Relaxed point defects in ZnFe3Co4 (P4/mmm)

Each is one defect in a periodic cell, named by the atoms that it adds and removes. Nearby atoms may have rearranged, and its site needn't be the most stable one. Unless it was free, the lattice is the bulk crystal's, which may come from another functional.

One Zn vacancy (Co32Fe24Zn7, net moment 119.2 μB), relaxed in r2SCAN:
63
Lattice="0 8.0004 -5.668 8.0004 0 -5.668 0 -8.0004 -5.668" pbc="T T T"
Co 6.068 0.003 -15.613
Fe 4.005 0.002 -14.169
Co 6.007 0.002 -12.808
Fe 5.976 -5.974 -11.334
Zn 4.004 -3.998 -11.335
Fe 2.028 -2.024 -11.334
Fe 6.007 -1.995 -11.335
Zn 4.013 0.002 -11.335
Fe 2.031 2.028 -11.333
Fe 6.008 1.999 -11.335
Zn 4.004 4.003 -11.335
Fe 5.98 5.978 -11.335
Co 3.994 -6.002 -9.87
Co 2 -4.008 -9.87
Co 6.009 -3.988 -9.87
Co 4.014 -1.993 -9.87
Co 0.004 -1.936 -9.945
Co 1.942 0.002 -9.947
Co 6.006 0.002 -9.862
Co 0.004 1.942 -9.948
Co 4.014 1.998 -9.87
Co 2 4.012 -9.87
Co 6.009 3.992 -9.87
Co 3.994 6.007 -9.87
Fe 1.994 -6.008 -8.476
Fe 6.015 -6.008 -8.525
Fe 0.004 -3.997 -8.501
Fe 4.004 -3.998 -8.5
Fe 1.995 -1.988 -8.525
Fe 6.014 -1.988 -8.477
Fe 0.004 0.002 -8.502
Fe 4.005 0.002 -8.5
Fe 1.994 1.992 -8.525
Fe 6.014 1.993 -8.477
Fe 0.004 4.003 -8.5
Fe 4.004 4.002 -8.501
Fe 1.995 6.012 -8.477
Fe 6.014 6.012 -8.525
Co 4.014 -6.002 -7.131
Co 1.999 -3.989 -7.131
Co 6.008 -4.008 -7.132
Co 0.004 -1.995 -7.14
Co 3.994 -1.994 -7.132
Co 2.002 0.002 -7.141
Co 6.065 0.003 -7.058
Co 0.004 2 -7.141
Co 3.994 1.998 -7.131
Co 2 3.992 -7.131
Co 6.009 4.012 -7.131
Co 4.014 6.007 -7.131
Zn 0.004 -3.988 -5.667
Fe 2.001 -1.994 -5.667
Zn 0.004 0.003 -5.666
Zn 3.996 0.002 -5.667
Fe 2 1.999 -5.666
Zn 0.004 3.994 -5.667
Co 0.004 -1.996 -4.193
Co 2.002 0.002 -4.192
Co 0.004 2 -4.191
Fe 0.003 0 -2.832
Co 0.004 -1.935 -1.388
Co 1.941 0.003 -1.387
Co 0.004 1.937 -1.383

One Fe vacancy (Co32Fe23Zn8, net moment 115.9 μB), relaxed in r2SCAN:
63
Lattice="0 8.0004 -5.668 8.0004 0 -5.668 0 -8.0004 -5.668" pbc="T T T"
Co 6.053 0 -15.484
Co 6.053 0 -12.856
Fe 6.004 -6.004 -11.325
Fe 1.997 -1.997 -11.325
Fe 6.004 -1.997 -11.347
Zn 4 0 -11.336
Fe 1.997 1.997 -11.325
Fe 6.004 1.997 -11.347
Fe 6.004 6.004 -11.325
Co 3.998 -6.004 -9.879
Co 1.996 -4.002 -9.879
Co 6.004 -3.998 -9.879
Co 4.002 -1.996 -9.879
Co 6.003 0 -9.88
Co 4.002 1.996 -9.879
Co 1.996 4.002 -9.879
Co 6.004 3.998 -9.879
Co 3.998 6.004 -9.879
Co 0 -1.948 -9.816
Co 1.948 0 -9.816
Co 0 1.948 -9.816
Fe 5.985 -5.985 -8.502
Fe 4 -4 -8.502
Fe 2.016 -2.016 -8.502
Fe 6.002 -1.998 -8.502
Fe 4.019 0 -8.502
Fe 2.016 2.016 -8.502
Fe 6.002 1.998 -8.502
Fe 4 4 -8.502
Fe 5.985 5.985 -8.502
Co 0 -1.948 -7.188
Co 1.948 0 -7.188
Co 0 1.948 -7.188
Co 3.998 -6.004 -7.125
Co 1.996 -4.002 -7.125
Co 6.004 -3.998 -7.125
Co 4.002 -1.996 -7.125
Co 6.003 0 -7.124
Co 4.002 1.996 -7.125
Co 1.996 4.002 -7.125
Co 6.004 3.998 -7.125
Co 3.998 6.004 -7.125
Zn 0 -4 -5.668
Zn 4 -4 -5.668
Fe 1.997 -1.997 -5.679
Zn 0 0 -5.653
Zn 4 0 -5.668
Fe 1.997 1.997 -5.679
Zn 0 4 -5.668
Zn 4 4 -5.668
Co 0 -1.998 -4.212
Co 1.998 0 -4.212
Co 0 1.998 -4.212
Fe 0 -3.982 -2.834
Fe 1.998 -1.998 -2.834
Fe 0 0 -2.834
Fe 3.982 0 -2.834
Fe 1.998 1.998 -2.834
Fe 0 3.982 -2.834
Co 0 -1.998 -1.456
Co 1.998 0 -1.456
Co 0 1.998 -1.456
Zn 0 0 -0.015

One Co vacancy (Co31Fe24Zn8, net moment 116.3 μB), relaxed in r2SCAN:
63
Lattice="0 8.0004 -5.668 8.0004 0 -5.668 0 -8.0004 -5.668" pbc="T T T"
Co 5.982 -0.014 -15.55
Fe 6.002 -2.004 -14.166
Fe 3.997 0.003 -14.163
Co 6.005 0.008 -12.806
Fe 5.987 -6 -11.323
Fe 6.002 -1.989 -11.34
Zn 4.013 -0.002 -11.342
Fe 2.014 2 -11.323
Fe 6.001 2 -11.341
Zn 4.013 4.002 -11.342
Fe 6.002 5.989 -11.34
Co 4.007 -6 -9.875
Co 1.999 -4 -9.872
Co 5.982 -3.986 -9.882
Co 0 -1.974 -9.885
Co 4 -2 -9.872
Co 2.019 -0.014 -9.882
Co 6.002 0 -9.872
Co 3.993 2 -9.875
Co 2.019 4.015 -9.882
Co 6.002 4 -9.872
Co 4 6 -9.872
Fe 6.065 -6 -8.55
Fe 1.936 2 -8.55
Fe 3.997 -4.003 -8.495
Fe 1.998 -2.004 -8.498
Fe 6.002 -1.996 -8.498
Fe 0 0.034 -8.529
Fe 4.004 0.003 -8.495
Fe 5.996 2 -8.504
Fe 4.004 3.997 -8.495
Co 4.01 -6 -7.136
Co 1.977 -4.005 -7.102
Co 6.005 -4.008 -7.138
Co 0 -2.007 -7.128
Co 4 -2 -7.129
Co 1.995 0.008 -7.138
Co 6.024 0.005 -7.102
Co 0 2 -7.126
Co 3.991 2 -7.136
Co 1.995 3.993 -7.138
Co 6.024 3.996 -7.102
Co 4 6 -7.129
Fe 1.998 -1.989 -5.672
Zn 0 -0.006 -5.667
Zn 3.987 -0.002 -5.674
Fe 2 2 -5.673
Zn 0 4.006 -5.667
Zn 3.987 4.002 -5.674
Fe 1.998 5.989 -5.672
Zn 0 -7.902 -5.598
Zn 0 -4.098 -5.598
Co 0 -2.027 -4.217
Co 1.999 0 -4.204
Co 0 2 -4.21
Fe 0 -4.034 -2.861
Fe 1.998 -1.996 -2.83
Fe 0 -0.006 -2.84
Fe 2.004 2 -2.836
Fe 0 4.006 -2.84
Co 0 -1.993 -1.46
Co 0 2 -1.492
Co 1.977 0.005 -1.434
